Relaxed surfaces of NpAs (Fm-3m)

Miller indices refer to the conventional cell with roughly a = 5.9 Å. A slab's termination, or an adsorbate's site, needn't be the most stable one. Unless it was free, the lattice is the bulk crystal's, which may come from another functional.

A (100) slab with H added as an adsorbate (As8HNp8, net moment 30.9 μB), relaxed in RPBE with the first 8 atoms held:
17
Lattice="5.9227 0 0 0 5.9227 0 0 0 24.1131" pbc="T T F"
As 2.961 0 6.275
As 0 2.961 6.275
Np 0 0 6.526
Np 2.961 2.961 6.526
Np 2.961 0 9.281
Np 0 2.961 9.281
As 0 0 9.4
As 2.961 2.961 9.4
As 2.961 0 12.245
As 0 2.961 12.242
Np 0 0 12.309
Np 2.961 2.961 12.309
Np 0 2.961 15.145
As 0 0 15.233
As 2.961 2.961 15.233
Np 2.961 0 15.304
H 2.961 0 17.323
